Relaxed crystal structures

NaTbO2 (I41/amd), relaxed in HSE06:
{"group": "I4_1/amd", "origin": 2, "cell": {"a": 4.602, "c": 10.445}, "sites": [["Na", "4a", 0, 0.75, 0.125], ["Tb", "4b", 0, 0.25, 0.375], ["O", "8e", 0, 0.25, 0.155]]}

NaLuO2 (I41/amd), relaxed in HSE06:
{"group": "I4_1/amd", "origin": 2, "cell": {"a": 4.525, "c": 10.063}, "sites": [["Na", "4a", 0, 0.75, 0.125], ["Lu", "4b", 0, 0.25, 0.375], ["O", "8e", 0, 0.25, 0.1533]]}

Na3Lu4AgO8 (R-3m), relaxed in HSE06:
{"group": "R-3m", "cell": {"a": 6.69, "c": 16.608}, "sites": [["Ag", "3a", 0, 0, 0], ["Na", "9e", 0.5, 0, 0], ["Lu", "3b", 0, 0, 0.5], ["Lu", "9d", 0.5, 0, 0.5], ["O", "6c", 0, 0, 0.2357], ["O", "18h", 0.4981, 0.5019, 0.2352]]}

CsNaLu2O4 (R-3m), relaxed in HSE06:
{"group": "R-3m", "cell": {"a": 3.404, "c": 36.884}, "sites": [["Na", "3a", 0, 0, 0], ["Cs", "3b", 0, 0, 0.5], ["Lu", "6c", 0, 0, 0.2595], ["O", "6c", 0, 0, 0.1044], ["O", "6c", 0, 0, 0.3765]]}

Na7Lu7Cd2O16 (P222), relaxed in HSE06:
{"group": "P222", "cell": {"a": 6.454, "b": 6.434, "c": 9.949}, "sites": [["Cd", "1a", 0, 0, 0], ["Cd", "1b", 0.5, 0, 0], ["Lu", "1c", 0, 0.5, 0], ["Na", "1e", 0.5, 0.5, 0], ["Lu", "1d", 0, 0, 0.5], ["Na", "1f", 0.5, 0, 0.5], ["Na", "1g", 0, 0.5, 0.5], ["Lu", "1h", 0.5, 0.5, 0.5], ["Na", "4u", 0.2504, 0.2501, 0.2478], ["Lu", "4u", 0.2543, 0.7516, 0.251], ["O", "2q", 0, 0, 0.2746], ["O", "2r", 0.5, 0, 0.2328], ["O", "2s", 0, 0.5, 0.2246], ["O", "2t", 0.5, 0.5, 0.2757], ["O", "4u", 0.2376, 0.2528, 0.974], ["O", "4u", 0.2493, 0.2502, 0.527]]}

NaLiLu2O4 (R-3m), relaxed in HSE06:
{"group": "R-3m", "cell": {"a": 3.303, "c": 31.512}, "sites": [["Na", "3a", 0, 0, 0], ["Li", "3b", 0, 0, 0.5], ["Lu", "6c", 0, 0, 0.2456], ["O", "6c", 0, 0, 0.1245], ["O", "6c", 0, 0, 0.3841]]}

CsNa9Lu10O20 (I-4), relaxed in HSE06:
{"group": "I-4", "cell": {"a": 10.206, "c": 10.327}, "sites": [["Cs", "2a", 0, 0, 0], ["Na", "8g", 0.4028, 0.7956, -0.021], ["Na", "8g", 0.1022, 0.1986, 0.2631], ["Na", "2d", 0, 0.5, 0.75], ["Lu", "2b", 0, 0, 0.5], ["Lu", "8g", 0.3063, 0.1009, -0.0026], ["Lu", "8g", 0.2066, 0.8989, 0.2512], ["Lu", "2c", 0, 0.5, 0.25], ["O", "4e", 0, 0, 0.2864], ["O", "8g", 0.4005, 0.799, 0.2883], ["O", "8g", 0.403, 0.7988, 0.7219], ["O", "8g", 0.115, 0.2237, 0.959], ["O", "8g", 0.0958, 0.2033, 0.5287], ["O", "4f", 0, 0.5, 0.0354]]}

NaLiLu2O4 (P2/c), relaxed in HSE06:
{"group": "P2/c", "cell": {"a": 6.257, "b": 6.255, "c": 5.961, "beta": 121.72}, "sites": [["Li", "2e", 0, 0.1236, 0.25], ["Na", "2f", 0.5, 0.6265, 0.25], ["Lu", "2e", 0, 0.6285, 0.25], ["Lu", "2f", 0.5, 0.1221, 0.25], ["O", "4g", 0.2706, 0.8842, 0.3098], ["O", "4g", 0.2146, 0.3671, 0.1961]]}

NaLiLu2O4 (Cccm), relaxed in HSE06:
{"group": "Cccm", "cell": {"a": 6.367, "b": 9.764, "c": 6.423}, "sites": [["Na", "4a", 0, 0, 0.25], ["Lu", "4b", 0, 0.5, 0.25], ["Li", "4e", 0.25, 0.25, 0], ["Lu", "4f", 0.25, 0.75, 0], ["O", "8l", 0.2673, 0.9762, 0], ["O", "8h", 0, 0.267, 0.25]]}

NaLiLu2O4 (C2/c), relaxed in HSE06:
{"group": "C2/c", "cell": {"a": 6.368, "b": 12.769, "c": 5.788, "beta": 122.1}, "sites": [["Li", "4e", 0, 0.1887, 0.25], ["Na", "4e", 0, 0.9447, 0.25], ["Lu", "4e", 0, 0.6933, 0.25], ["Lu", "4e", 0, 0.4313, 0.25], ["O", "8f", 0.2872, 0.0651, 0.2937], ["O", "8f", 0.219, 0.3069, 0.2078]]}

Na15Lu15Cd2O32 (C2), relaxed in HSE06:
{"group": "C2", "cell": {"a": 12.841, "b": 12.849, "c": 10.011, "beta": 89.98}, "sites": [["Cd", "2a", 0, 0, 0], ["Cd", "2a", 0, 0.2539, 0], ["Na", "2a", 0, 0.4956, 0], ["Lu", "2a", 0, 0.7441, 0], ["Lu", "4c", 0.2538, -0.0012, -0.0021], ["Na", "4c", 0.2469, 0.2481, 0.0023], ["Lu", "2b", 0, -0.0006, 0.5], ["Lu", "2b", 0, 0.4967, 0.5], ["Na", "2b", 0, 0.2485, 0.5], ["Na", "2b", 0, 0.7481, 0.5], ["Na", "4c", 0.2501, -0.0017, 0.5052], ["Lu", "4c", 0.2486, 0.2485, 0.4994], ["Na", "4c", 0.1248, 0.1241, 0.2434], ["Na", "4c", 0.1251, 0.6228, 0.2556], ["Na", "4c", 0.3743, 0.3733, 0.2522], ["Na", "4c", 0.3757, 0.873, 0.2427], ["Lu", "4c", 0.1231, 0.3717, 0.2491], ["Lu", "4c", 0.1264, 0.8729, 0.2517], ["Lu", "4c", 0.3746, 0.1226, 0.2517], ["Lu", "4c", 0.3761, 0.6259, 0.25], ["O", "4c", 0.0007, -0.0019, 0.2755], ["O", "4c", -0.0003, 0.2482, 0.232], ["O", "4c", -0.0007, 0.4983, 0.2776], ["O", "4c", 0.0005, 0.7481, 0.2224], ["O", "4c", 0.2499, -0.0021, 0.2213], ["O", "4c", 0.2501, 0.2477, 0.2776], ["O", "4c", 0.2501, 0.4992, 0.225], ["O", "4c", 0.2501, 0.7489, 0.2767], ["O", "4c", 0.1262, 0.1161, 0.9734], ["O", "4c", 0.1303, 0.3779, 0.0286], ["O", "4c", 0.125, 0.6242, 0.9722], ["O", "4c", 0.1222, 0.8745, 0.0261], ["O", "4c", 0.1248, 0.1228, 0.5286], ["O", "4c", 0.1254, 0.3734, 0.4719], ["O", "4c", 0.1252, 0.6234, 0.5267], ["O", "4c", 0.1248, 0.8736, 0.4723]]}

NaLiLu2O4 (I-4m2), relaxed in HSE06:
{"group": "I-4m2", "cell": {"a": 4.441, "c": 10.087}, "sites": [["Na", "2a", 0, 0, 0], ["Lu", "2b", 0, 0, 0.5], ["Li", "2c", 0, 0.5, 0.25], ["Lu", "2d", 0, 0.5, 0.75], ["O", "4e", 0, 0, 0.2766], ["O", "4f", 0, 0.5, 0.9714]]}
